Relaxed structures from a DFT study of these cases:
- bis(ethylcyclopentadienyl)ruthenium adsorbed on a full inhibitor layer of acetylacetone (enol) (bound by Hacac + OH* → C5H7O2* + H2O; 2.8 per nm²) on wurtzite CoO(0001) with 5.7 bridging OH per nm² (a model of cobalt's native oxide)
- the reaction Ru(EtCp)2 → C14H17Ru* + H* (by C-H scission, and then H2O leaves to the gas; Ru(EtCp)2 = bis(ethylcyclopentadienyl)ruthenium) at a full inhibitor layer of acetylacetone (enol) (bound by Hacac + OH* → C5H7O2* + H2O; 2.8 per nm²) on wurtzite CoO(0001) with 5.7 bridging OH per nm² (a model of cobalt's native oxide)
- the reaction O-H* + Ru(EtCp)2 → O-Ru(EtCp)* + EtCpH (Ru(EtCp)2 = bis(ethylcyclopentadienyl)ruthenium) at a full inhibitor layer of acetylacetone (enol) (bound by Hacac + OH* → C5H7O2* + H2O; 2.8 per nm²) on wurtzite CoO(0001) with 5.7 bridging OH per nm² (a model of cobalt's native oxide)
- the reaction [C5H7O2]* + Ru(EtCp)2 → EtCp* + [C5H7O2]Ru(EtCp)* (Ru(EtCp)2 = bis(ethylcyclopentadienyl)ruthenium) at a full inhibitor layer of acetylacetone (enol) (bound by Hacac + OH* → C5H7O2* + H2O; 2.8 per nm²) on wurtzite CoO(0001) with 5.7 bridging OH per nm² (a model of cobalt's native oxide)
- bis(ethylcyclopentadienyl)ruthenium adsorbed on a full inhibitor layer of acetylacetone (enol) (bound by Hacac + OH* → C5H7O2* + H2O; 2.8 per nm²), less one molecule per cell, on wurtzite CoO(0001) with 5.7 bridging OH per nm² (a model of cobalt's native oxide)
- the reaction Ru(EtCp)2 → C14H17Ru* + H* (by C-H scission, and then H2O leaves to the gas; Ru(EtCp)2 = bis(ethylcyclopentadienyl)ruthenium) at a full inhibitor layer of acetylacetone (enol) (bound by Hacac + OH* → C5H7O2* + H2O; 2.8 per nm²), less one molecule per cell, on wurtzite CoO(0001) with 5.7 bridging OH per nm² (a model of cobalt's native oxide)
- the reaction O-H* + Ru(EtCp)2 → O-Ru(EtCp)* + EtCpH (Ru(EtCp)2 = bis(ethylcyclopentadienyl)ruthenium) at a full inhibitor layer of acetylacetone (enol) (bound by Hacac + OH* → C5H7O2* + H2O; 2.8 per nm²), less one molecule per cell, on wurtzite CoO(0001) with 5.7 bridging OH per nm² (a model of cobalt's native oxide)

They can include metastable forms and reference structures, such as a clean host or a free molecule. Learned potentials proposed many of the starting structures, and made any amorphous part.

A slab (C15Co48H34O59), relaxed in r2SCAN+rVV10 with the first 40 atoms held:
156
Lattice="12.7368 0 0 -6.3684 11.0304 0 0 0 25" pbc="T T F"
H 1.754 0.906 6.001
H 8.122 0.905 6.001
H 0.161 3.662 6
H 6.529 3.664 6.001
H -1.429 6.42 6.001
H 4.937 6.42 6.001
H -3.023 9.176 6.001
H 3.343 9.177 6.001
O 1.616 0.841 6.953
O 7.983 0.842 6.953
O 4.662 0.851 7.036
O 11.029 0.853 7.035
O 0.023 3.599 6.952
O 3.07 3.609 7.035
O 6.391 3.6 6.953
O 9.437 3.61 7.036
O -1.568 6.356 6.953
O 1.477 6.366 7.035
O 4.799 6.357 6.953
O 7.845 6.368 7.035
O -3.161 9.113 6.953
O -0.115 9.124 7.035
O 3.206 9.114 6.953
O 6.253 9.125 7.036
Co -0.131 1.685 7.573
Co 6.237 1.686 7.574
Co -1.722 4.443 7.574
Co 4.645 4.444 7.574
Co -3.314 7.199 7.574
Co 3.053 7.201 7.574
Co -4.906 9.958 7.574
Co 1.461 9.959 7.574
Co 3.227 1.888 7.74
Co 9.595 1.89 7.74
Co 1.635 4.645 7.739
Co 8.002 4.647 7.74
Co 0.044 7.403 7.741
Co 6.411 7.405 7.739
Co -1.549 10.16 7.74
Co 4.818 10.162 7.739
O 6.361 1.808 9.545
O -0.073 1.913 9.506
O -1.684 4.625 9.516
O 4.737 4.559 9.518
O 3.146 7.337 9.539
O -3.264 7.403 9.512
O 1.544 10.104 9.523
O -4.847 10.184 9.5
O 3.245 1.765 9.687
O 9.533 1.886 9.699
O 1.614 4.561 9.696
O 7.915 4.643 9.704
O 0.045 7.27 9.69
O 6.334 7.404 9.695
O -1.56 10.07 9.683
O 4.729 10.159 9.69
Co 1.511 0.994 10.145
Co -1.675 6.466 10.141
Co -3.267 9.25 10.136
Co 7.949 0.89 10.237
Co 6.31 3.647 10.207
Co -0.089 3.738 10.198
Co 4.73 6.389 10.169
Co 3.118 9.183 10.196
Co 3.203 3.618 10.324
Co 7.938 6.5 10.35
Co 0.028 9.129 10.315
Co 6.352 9.277 10.312
Co 4.836 0.865 10.38
Co 11.143 0.989 10.356
Co 9.52 3.73 10.381
Co 1.639 6.385 10.404
O -3.326 9.35 12.05
O 1.438 1.091 12.059
O -0.151 3.838 12.116
O 4.837 6.225 12.098
O -1.776 6.54 12.059
O 3.149 9.117 12.131
O 8.089 0.765 12.172
O 6.337 3.555 12.157
O 11.176 1.005 12.31
O 3.251 3.474 12.275
O 9.458 3.803 12.34
O 7.902 6.592 12.346
O 0.052 8.985 12.262
O 6.379 9.352 12.28
O 4.919 0.749 12.38
O 1.731 6.294 12.411
Co 3.185 1.612 12.834
Co 6.52 1.739 12.792
Co 7.826 4.688 12.813
Co -0.031 7.111 12.827
Co 3.347 7.308 12.773
Co 6.205 7.463 12.75
Co -3.222 7.571 12.822
Co -4.792 10.346 12.827
Co -0.032 2.048 12.913
Co 1.599 4.372 12.932
Co -1.669 4.781 12.91
Co -1.592 9.866 12.901
Co 4.686 10.151 12.888
Co 9.515 1.84 13.049
Co 4.799 4.458 12.969
Co 1.606 9.997 12.968
O 4.748 8.106 14.044
O 2.575 0.326 14.237
O 7.768 2.219 14.304
O 1.004 3.06 14.306
O -0.646 5.869 14.28
O -2.278 8.578 14.266
O 3.339 10.739 14.325
O 6.564 5.019 14.368
O 10.516 2.688 14.591
O 3.807 4.729 14.674
O 0.685 9.934 14.728
H 1.669 2.563 14.796
H -0.013 5.364 14.803
H -1.653 8.071 14.797
H -3.197 10.839 14.79
H 4.797 7.771 14.946
H 8.11 7.047 15.304
C 6.499 5.666 15.467
C 7.74 2.407 15.57
C 3.452 10.518 15.582
C 4.024 5.427 15.712
H 11.629 0.595 15.775
H 5.684 2.894 15.775
C 10.165 2.966 15.778
H 2.304 6.65 15.884
C 1.089 9.815 15.925
H 5.458 9.883 15.862
H 6.066 1.197 16.031
H 8.55 5.491 15.994
C 7.772 6.259 15.989
C 6.412 2.215 16.232
C 5.291 5.854 16.157
C 4.815 10.712 16.177
C 8.868 2.783 16.301
H -0.53 3.217 16.337
C 2.389 10.09 16.38
H -1.534 4.649 16.533
H 2.095 5.023 16.524
C 2.795 5.859 16.464
C -1.512 3.561 16.663
H -0.066 8.225 16.728
H -0.897 9.77 16.713
C 0.068 9.298 16.904
H 7.662 6.682 16.986
H 5.331 6.407 17.087
H 6.445 2.387 17.307
H 4.794 10.752 17.265
H 8.733 2.967 17.359
H 2.585 9.951 17.435
H 3.016 6.244 17.458
H -1.682 3.339 17.717
H 0.363 9.445 17.941

A slab (C15Co48H34O59), relaxed in r2SCAN+rVV10 with the first 40 atoms held:
156
Lattice="12.7368 0 0 -6.3684 11.0304 0 0 0 25" pbc="T T F"
H 1.754 0.906 6.001
H 8.122 0.905 6.001
H 0.161 3.662 6
H 6.529 3.664 6.001
H -1.429 6.42 6.001
H 4.937 6.42 6.001
H -3.023 9.176 6.001
H 3.343 9.177 6.001
O 1.616 0.841 6.953
O 7.983 0.842 6.953
O 4.662 0.851 7.036
O 11.029 0.853 7.035
O 0.023 3.599 6.952
O 3.07 3.609 7.035
O 6.391 3.6 6.953
O 9.437 3.61 7.036
O -1.568 6.356 6.953
O 1.477 6.366 7.035
O 4.799 6.357 6.953
O 7.845 6.368 7.035
O -3.161 9.113 6.953
O -0.115 9.124 7.035
O 3.206 9.114 6.953
O 6.253 9.125 7.036
Co -0.131 1.685 7.573
Co 6.237 1.686 7.574
Co -1.722 4.443 7.574
Co 4.645 4.444 7.574
Co -3.314 7.199 7.574
Co 3.053 7.201 7.574
Co -4.906 9.958 7.574
Co 1.461 9.959 7.574
Co 3.227 1.888 7.74
Co 9.595 1.89 7.74
Co 1.635 4.645 7.739
Co 8.002 4.647 7.74
Co 0.044 7.403 7.741
Co 6.411 7.405 7.739
Co -1.549 10.16 7.74
Co 4.818 10.162 7.739
O 6.361 1.807 9.544
O -0.073 1.913 9.506
O -1.683 4.625 9.516
O 4.737 4.558 9.518
O 3.147 7.336 9.539
O -3.264 7.402 9.512
O 1.545 10.103 9.523
O -4.847 10.183 9.5
O 3.246 1.764 9.687
O 9.533 1.885 9.699
O 1.614 4.56 9.696
O 7.915 4.643 9.704
O 0.044 7.27 9.69
O 6.334 7.404 9.695
O -1.56 10.069 9.683
O 4.73 10.159 9.69
Co 1.511 0.993 10.145
Co -1.675 6.465 10.142
Co -3.267 9.25 10.136
Co 7.949 0.889 10.237
Co 6.311 3.647 10.206
Co -0.089 3.738 10.199
Co 4.73 6.389 10.169
Co 3.118 9.182 10.196
Co 3.203 3.617 10.325
Co 0.028 9.129 10.315
Co 6.352 9.277 10.312
Co 4.836 0.865 10.38
Co 11.143 0.989 10.357
Co 9.52 3.729 10.381
Co 1.638 6.385 10.404
Co 7.939 6.5 10.35
O -3.326 9.35 12.049
O 1.438 1.092 12.059
O -0.151 3.839 12.116
O 4.838 6.224 12.098
O -1.777 6.539 12.06
O 3.15 9.116 12.131
O 8.09 0.764 12.172
O 6.337 3.554 12.156
O 11.176 1.005 12.311
O 3.251 3.474 12.275
O 9.458 3.803 12.339
O 7.901 6.592 12.347
O 0.052 8.985 12.261
O 6.379 9.353 12.281
O 4.919 0.749 12.379
O 1.73 6.294 12.41
Co 6.205 7.464 12.749
Co 3.185 1.612 12.834
Co 6.52 1.738 12.791
Co 7.825 4.687 12.812
Co -0.032 7.11 12.826
Co 3.348 7.306 12.773
Co -3.222 7.571 12.822
Co -4.792 10.347 12.828
Co -0.032 2.049 12.913
Co 1.599 4.373 12.932
Co -1.669 4.781 12.911
Co -1.592 9.866 12.9
Co 4.685 10.15 12.89
Co 9.516 1.842 13.049
Co 4.799 4.458 12.969
Co 1.606 9.997 12.968
O 4.749 8.104 14.045
O 2.575 0.326 14.237
O 7.766 2.217 14.303
O 1.004 3.061 14.306
O -0.645 5.87 14.28
O -2.278 8.579 14.265
O 3.339 10.738 14.326
O 6.566 5.013 14.369
O 10.512 2.694 14.593
O 3.809 4.734 14.673
O 0.686 9.931 14.729
H 1.669 2.564 14.796
H -0.011 5.365 14.802
H -1.652 8.073 14.797
H -3.196 10.838 14.789
H 4.801 7.767 14.946
H 8.102 7.056 15.312
C 6.505 5.661 15.467
C 7.737 2.398 15.57
C 3.453 10.514 15.582
C 4.029 5.429 15.712
H 11.624 0.599 15.783
H 5.683 2.887 15.786
C 10.159 2.97 15.779
H 2.31 6.655 15.887
C 1.092 9.805 15.924
H 5.464 9.888 15.853
H 6.061 1.185 16.014
H 8.563 5.492 15.97
C 7.779 6.253 15.987
C 6.409 2.199 16.231
C 5.298 5.851 16.158
C 4.816 10.709 16.177
C 8.863 2.776 16.302
H -0.539 3.226 16.347
C 2.392 10.08 16.38
H -1.543 4.66 16.518
H 2.101 5.028 16.527
C 2.801 5.863 16.466
C -1.524 3.574 16.664
H -0.065 8.208 16.713
H -0.892 9.756 16.718
C 0.073 9.279 16.9
H 7.676 6.659 16.992
H 5.339 6.403 17.088
H 6.444 2.354 17.308
H 4.797 10.739 17.265
H 8.727 2.957 17.361
H 2.59 9.936 17.434
H 3.024 6.248 17.46
H -1.7 3.366 17.719
H 0.372 9.414 17.939

A slab (C29Co48H52O59Ru), relaxed in r2SCAN+rVV10 with the first 40 atoms held:
189
Lattice="12.7368 0 0 -6.3684 11.0304 0 0 0 30" pbc="T T F"
H 1.754 0.906 6
H 8.122 0.905 6.001
H 0.161 3.662 6
H 6.529 3.664 6.001
H -1.429 6.42 6.001
H 4.937 6.42 6
H -3.023 9.176 6.001
H 3.343 9.177 6.001
O 1.616 0.841 6.953
O 7.983 0.842 6.953
O 4.662 0.851 7.036
O 11.029 0.853 7.035
O 0.023 3.599 6.952
O 3.07 3.609 7.035
O 6.391 3.6 6.953
O 9.437 3.61 7.036
O -1.568 6.356 6.953
O 1.477 6.366 7.035
O 4.799 6.357 6.953
O 7.845 6.368 7.035
O -3.161 9.113 6.953
O -0.115 9.124 7.035
O 3.206 9.114 6.953
O 6.253 9.125 7.036
Co -0.131 1.685 7.573
Co 6.237 1.686 7.574
Co -1.722 4.443 7.574
Co 4.645 4.444 7.575
Co -3.314 7.199 7.574
Co 3.053 7.201 7.575
Co -4.906 9.958 7.574
Co 1.461 9.959 7.574
Co 3.227 1.888 7.74
Co 9.595 1.89 7.74
Co 1.635 4.645 7.739
Co 8.002 4.647 7.74
Co 0.044 7.403 7.741
Co 6.411 7.405 7.74
Co -1.549 10.16 7.74
Co 4.818 10.162 7.739
O 6.39 1.807 9.547
O -0.013 1.897 9.525
O 4.753 4.575 9.518
O -1.65 4.656 9.516
O 3.161 7.306 9.537
O -3.297 7.398 9.511
O 1.542 10.095 9.527
O -4.884 10.152 9.511
O 3.19 1.772 9.712
O 9.514 1.866 9.694
O 1.604 4.578 9.686
O 7.92 4.637 9.704
O -0.004 7.283 9.689
O 6.322 7.358 9.678
O -1.553 10.08 9.676
O 4.67 10.158 9.667
Co -3.274 9.242 10.107
Co -0.075 3.735 10.208
Co 6.311 3.652 10.204
Co -1.716 6.493 10.206
Co 3.093 9.136 10.215
Co 1.497 0.916 10.25
Co 4.834 0.886 10.304
Co 7.953 0.856 10.279
Co 11.154 0.99 10.289
Co 3.207 3.668 10.294
Co 9.551 3.727 10.307
Co 4.736 6.39 10.264
Co 0.025 9.133 10.329
Co 6.279 9.223 10.256
Co 1.613 6.414 10.385
Co 7.916 6.504 10.382
O -3.24 9.456 11.991
O -0.148 3.84 12.126
O -1.912 6.641 12.117
O 3.136 9.037 12.141
O 8.117 0.696 12.228
O 11.215 1.064 12.242
O 3.237 3.548 12.248
O 6.31 3.552 12.165
O 4.872 6.236 12.171
O 6.171 9.263 12.178
O 1.497 0.9 12.252
O 4.932 0.858 12.346
O 9.487 3.781 12.268
O 0.049 9.034 12.279
O 1.646 6.389 12.355
O 7.86 6.516 12.361
Co 3.208 1.665 12.491
Co 7.822 4.644 12.634
Co 4.61 10.212 12.684
Co 6.587 1.745 12.797
Co -1.699 4.827 12.847
Co -0.103 7.144 12.803
Co -1.579 9.987 12.775
Co -4.888 10.058 12.833
Co 0.018 2.047 12.901
Co 3.357 7.253 12.907
Co 9.561 1.873 12.969
Co 1.576 4.475 12.963
Co 4.795 4.469 13.046
Co -3.373 7.676 13.011
Co 6.254 7.451 13.063
Co 1.635 9.91 13.077
O -4.785 8.684 14.109
O -0.74 5.876 14.246
O 7.829 2.262 14.295
O 1.062 3.026 14.281
O 3.169 5.171 14.318
O 4.703 7.838 14.33
O -2.053 8.787 14.293
O 3.398 10.602 14.276
O 10.559 2.666 14.545
H 2.999 0.035 14.729
H 1.8 2.582 14.713
H -1.262 8.371 14.665
O 5.893 4.557 14.796
H -0.126 5.359 14.775
O 0.965 9.315 14.894
H 4.643 7.245 15.088
H 8.765 5.785 15.171
H 11.837 0.434 15.411
C 7.901 1.979 15.544
C 3.706 10.278 15.474
C 3.139 5.299 15.589
H 5.752 9.733 15.601
H 6.511 0.411 15.655
H 1.353 6.449 15.669
C 10.287 2.621 15.783
Ru -3.576 8.61 15.813
C -3.501 10.776 15.773
H 5.797 1.987 15.911
C 5.106 10.564 15.912
C 5.533 4.734 15.999
C 8.777 6.488 15.994
H 6.689 7.297 16.027
C 1.516 9.254 16.043
C 6.674 1.375 16.143
H 1.173 4.746 16.127
H -1.418 10.113 16.148
C 1.819 5.626 16.216
C 9.048 2.206 16.304
H -0.39 2.729 16.326
H 2.11 1.693 16.36
C 4.25 5.139 16.413
C 2.808 9.679 16.36
C 7.666 7.256 16.489
C -2.405 10.292 16.552
H 0.965 0.418 16.687
C 2.036 0.639 16.674
C -1.357 3.041 16.724
H 7.512 4.278 16.725
H -1.836 6.422 16.684
H -1.351 4.136 16.767
C -2.837 6.805 16.822
H -0.102 8.041 16.775
H 5.172 10.685 16.994
C 6.515 4.466 17.108
H 6.749 1.222 17.219
C 0.664 8.713 17.164
H 1.916 5.889 17.267
H 8.977 2.05 17.372
H 3.149 9.515 17.375
H 4.099 5.263 17.478
C 8.069 8.013 17.627
H -1.51 2.664 17.735
H 6.177 3.595 17.677
H 0.153 9.548 17.653
H 6.545 5.308 17.8
C -3.271 7.723 17.816
H 5.289 7.955 17.893
H 1.263 8.204 17.919
C -2.591 10.768 17.929
C 2.676 0.502 18.029
H 6.983 9.799 18.066
C 7.178 8.826 18.52
H -2.65 8.163 18.582
C 5.846 8.139 18.815
H -1.93 10.517 18.751
H 1.983 2.225 19.04
C 2.091 1.15 19.236
H 5.997 7.178 19.312
H 1.063 0.787 19.37
H 5.223 8.76 19.462
H -5.027 9.033 19.454
H 3.895 1.328 20.425
C 2.881 0.935 20.519
H -3.409 10.902 20.757
H 2.403 1.433 21.363

A slab (C22Co48H42O59Ru), relaxed in r2SCAN+rVV10 with the first 40 atoms held:
172
Lattice="12.7368 0 0 -6.3684 11.0304 0 0 0 30" pbc="T T F"
H 1.754 0.906 6
H 8.122 0.905 6.001
H 0.161 3.662 6
H 6.529 3.664 6.001
H -1.429 6.42 6.001
H 4.937 6.42 6
H -3.023 9.176 6.001
H 3.343 9.177 6.001
O 1.616 0.841 6.953
O 7.983 0.842 6.953
O 4.662 0.851 7.036
O 11.029 0.853 7.035
O 0.023 3.599 6.952
O 3.07 3.609 7.035
O 6.391 3.6 6.953
O 9.437 3.61 7.036
O -1.568 6.356 6.953
O 1.477 6.366 7.035
O 4.799 6.357 6.953
O 7.845 6.368 7.035
O -3.161 9.113 6.953
O -0.115 9.124 7.035
O 3.206 9.114 6.953
O 6.253 9.125 7.036
Co -0.131 1.685 7.573
Co 6.237 1.686 7.574
Co -1.722 4.443 7.574
Co 4.645 4.444 7.575
Co -3.314 7.199 7.574
Co 3.053 7.201 7.575
Co -4.906 9.958 7.574
Co 1.461 9.959 7.574
Co 3.227 1.888 7.74
Co 9.595 1.89 7.74
Co 1.635 4.645 7.739
Co 8.002 4.647 7.74
Co 0.044 7.403 7.741
Co 6.411 7.405 7.74
Co -1.549 10.16 7.74
Co 4.818 10.162 7.739
O 6.388 1.813 9.543
O -0.004 1.881 9.526
O 4.747 4.587 9.519
O -1.646 4.654 9.517
O 3.15 7.315 9.54
O -3.295 7.385 9.513
O -4.863 10.144 9.516
O 1.522 10.085 9.533
O 3.18 1.789 9.712
O 9.525 1.848 9.69
O 1.602 4.597 9.684
O 7.917 4.605 9.697
O -0.018 7.298 9.696
O 6.301 7.363 9.671
O -1.548 10.089 9.676
O 4.672 10.155 9.666
Co -3.252 9.234 10.109
Co -0.065 3.724 10.191
Co 6.294 3.651 10.211
Co -1.713 6.484 10.211
Co 3.088 9.146 10.214
Co 1.507 0.906 10.264
Co 4.825 0.898 10.296
Co 7.95 0.854 10.264
Co 11.163 0.98 10.306
Co 3.2 3.685 10.299
Co 9.556 3.707 10.294
Co 4.72 6.397 10.279
Co 7.894 6.479 10.324
Co 6.285 9.227 10.255
Co 1.6 6.43 10.395
Co 0.009 9.137 10.372
O -3.17 9.354 12.006
O -0.116 3.808 12.104
O -1.904 6.619 12.142
O 3.137 9.077 12.145
O 8.115 0.715 12.211
O 6.273 3.562 12.174
O 4.845 6.257 12.187
O 6.211 9.278 12.175
O 1.545 0.866 12.271
O 4.911 0.885 12.316
O 11.245 1.061 12.256
O 3.223 3.599 12.256
O 9.511 3.744 12.252
O 7.796 6.433 12.29
O 0.018 9.045 12.332
O 1.616 6.433 12.36
Co 3.218 1.727 12.513
Co 7.838 4.578 12.626
Co 4.646 10.205 12.714
Co 6.571 1.748 12.77
Co -1.676 4.778 12.825
Co -4.824 10.019 12.809
Co 0.066 2.034 12.897
Co -0.13 7.171 12.888
Co 3.332 7.291 12.907
Co -3.42 7.567 12.866
Co -1.582 10.023 12.855
Co 9.577 1.847 12.994
Co 1.565 4.515 12.978
Co 4.782 4.501 13.079
Co 6.262 7.43 13.059
Co 1.634 9.945 13.061
O -4.742 8.525 13.993
O -0.666 5.751 14.206
O 7.804 2.281 14.264
O 1.059 3.051 14.302
O 3.14 5.255 14.316
O 4.702 7.953 14.274
O 3.439 10.695 14.278
O 10.522 2.674 14.579
H -0.069 5.196 14.719
O -2.113 9.678 14.704
H 1.761 2.647 14.824
O 5.803 4.514 14.875
O 0.962 9.553 14.91
H 4.674 7.464 15.104
H -1.291 9.593 15.201
H 11.905 0.513 15.419
H 8.97 5.47 15.42
C 7.832 2.044 15.526
H 1.321 6.682 15.468
Ru -3.463 8.288 15.533
C 3.745 10.389 15.481
H 6.365 0.534 15.615
C 3.11 5.521 15.565
H 5.774 9.802 15.596
C 10.216 2.674 15.808
H 5.736 2.148 15.864
C 5.154 10.648 15.916
C 6.572 1.487 16.107
C 5.442 4.808 16.055
C 9.067 6.296 16.114
C 1.507 9.489 16.063
C 1.814 5.987 16.152
C 8.957 2.287 16.31
H -0.471 2.905 16.347
H 1.156 5.121 16.286
H -1.444 6.461 16.338
C 4.204 5.372 16.413
H 6.953 6.978 16.446
C 2.824 9.833 16.376
C -2.42 6.82 16.632
C 8.003 7.059 16.685
C -1.454 3.121 16.767
H 0.018 8.17 16.838
H -1.539 4.206 16.89
H 7.375 4.296 16.864
H 5.234 10.761 16.997
H 1.957 6.458 17.122
H 6.633 1.335 17.183
C 6.362 4.484 17.203
C 0.595 9.034 17.169
H 8.858 2.163 17.38
H 3.151 9.68 17.395
H -0.123 9.833 17.379
H 4.054 5.6 17.46
C -2.726 7.888 17.526
C -4.153 8.071 17.522
H 5.986 3.589 17.705
H 11.166 2.667 17.752
H 6.922 9.359 17.778
H 6.364 5.286 17.94
H -2.025 8.479 18.097
H 1.127 8.798 18.089
C -4.908 9.08 18.32
H -4.306 9.988 18.421
H 6.832 7.652 19.618
C 7.459 8.542 19.706
H -4.385 8.265 20.268
H 6.91 9.289 20.282

A slab (C15Co48H34O59), relaxed in r2SCAN+rVV10 with the first 40 atoms held:
156
Lattice="12.7368 0 0 -6.3684 11.0304 0 0 0 25" pbc="T T F"
H 1.754 0.906 6.001
H 8.122 0.905 6.001
H 0.161 3.662 6
H 6.529 3.664 6.001
H -1.429 6.42 6.001
H 4.937 6.42 6.001
H -3.023 9.176 6.001
H 3.343 9.177 6.001
O 1.616 0.841 6.953
O 7.983 0.842 6.953
O 4.662 0.851 7.036
O 11.029 0.853 7.035
O 0.023 3.599 6.952
O 3.07 3.609 7.035
O 6.391 3.6 6.953
O 9.437 3.61 7.036
O -1.568 6.356 6.953
O 1.477 6.366 7.035
O 4.799 6.357 6.953
O 7.845 6.368 7.035
O -3.161 9.113 6.953
O -0.115 9.124 7.035
O 3.206 9.114 6.953
O 6.253 9.125 7.036
Co -0.131 1.685 7.573
Co 6.237 1.686 7.574
Co -1.722 4.443 7.574
Co 4.645 4.444 7.574
Co -3.314 7.199 7.574
Co 3.053 7.201 7.574
Co -4.906 9.958 7.574
Co 1.461 9.959 7.574
Co 3.227 1.888 7.74
Co 9.595 1.89 7.74
Co 1.635 4.645 7.739
Co 8.002 4.647 7.74
Co 0.044 7.403 7.741
Co 6.411 7.405 7.739
Co -1.549 10.16 7.74
Co 4.818 10.162 7.739
O 6.408 1.815 9.53
O -0.055 1.895 9.509
O 4.743 4.548 9.518
O -1.683 4.621 9.51
O 3.133 7.308 9.541
O -3.251 7.369 9.515
O 1.545 10.088 9.526
O -4.85 10.16 9.514
O 3.213 1.792 9.687
O 9.545 1.87 9.706
O 1.604 4.605 9.702
O 7.93 4.636 9.705
O 0.047 7.318 9.689
O 6.324 7.391 9.701
O -1.592 10.084 9.667
O 4.746 10.152 9.692
Co -3.261 9.218 10.127
Co 1.511 0.967 10.164
Co 6.322 3.647 10.203
Co -0.083 3.734 10.168
Co 4.717 6.377 10.181
Co -1.635 6.461 10.151
Co 3.127 9.158 10.169
Co 4.842 0.894 10.295
Co 7.967 0.861 10.254
Co 3.187 3.651 10.32
Co 7.934 6.491 10.349
Co -0.008 9.163 10.35
Co 6.346 9.252 10.335
Co 11.156 0.981 10.361
Co 9.533 3.718 10.378
Co 1.6 6.43 10.466
O -3.3 9.251 12.044
O 1.476 1.022 12.106
O -0.165 3.775 12.081
O 4.811 6.174 12.108
O -1.674 6.501 12.055
O 3.208 9.058 12.092
O 8.121 0.712 12.2
O 6.344 3.547 12.15
O 4.922 0.859 12.262
O 11.209 0.991 12.325
O 3.193 3.551 12.28
O 9.48 3.768 12.344
O 7.884 6.568 12.35
O -0.062 9.162 12.269
O 6.371 9.309 12.325
O 1.615 6.389 12.466
Co 3.206 1.685 12.75
Co -3.178 7.469 12.737
Co 6.553 1.725 12.759
Co 7.847 4.659 12.795
Co 3.316 7.25 12.811
Co 6.172 7.41 12.78
Co 4.674 10.138 12.842
Co -4.749 10.253 12.775
Co 0.015 2.03 12.923
Co 1.521 4.473 12.878
Co -1.641 4.767 12.895
Co 1.626 9.911 12.929
Co 9.546 1.835 13.038
Co 4.801 4.426 12.995
Co -1.682 10.054 12.989
Co -0.157 7.314 13.205
O 3.043 0.073 14.058
O 4.744 7.934 14.124
O -1.921 8.291 14.097
O 7.744 2.136 14.315
O 1.021 3.136 14.292
O 3.309 10.542 14.332
O 6.651 4.922 14.387
O -0.653 5.666 14.372
O 1.156 8.727 14.532
O 10.476 2.565 14.659
H 1.775 2.806 14.791
O 3.964 4.466 14.807
H -0.022 5.045 14.762
H 2.996 0.091 15.016
H 4.792 7.486 14.977
H -1.937 8.147 15.045
H 8.131 7.019 15.284
C 6.623 5.545 15.495
C 7.694 2.269 15.584
C 3.464 10.237 15.561
H 5.608 2.645 15.736
H 11.5 0.526 15.761
C 10.108 2.827 15.842
C 1.442 8.799 15.772
C 4.197 5.127 15.867
H 8.715 5.47 15.874
H 6.085 0.974 16.033
C 7.895 6.188 15.959
H 5.493 9.839 15.959
C 6.363 2.017 16.22
C 5.444 5.657 16.249
H 2.241 5.883 16.159
H 0.159 7.141 16.209
C 4.766 10.625 16.197
C 8.806 2.628 16.347
C 2.519 9.518 16.306
H -0.613 2.957 16.527
H -1.483 4.476 16.494
C -1.58 3.413 16.744
C 2.999 5.357 16.746
C 0.528 8.046 16.699
H -0.341 8.681 16.905
H 2.564 4.395 17.029
H 7.83 6.562 16.98
H 5.495 6.188 17.191
H 6.365 2.203 17.293
H 4.69 10.712 17.28
H 8.653 2.79 17.406
H 2.695 9.424 17.37
H 3.23 5.932 17.642
H 0.999 7.806 17.651
H -1.833 3.317 17.799
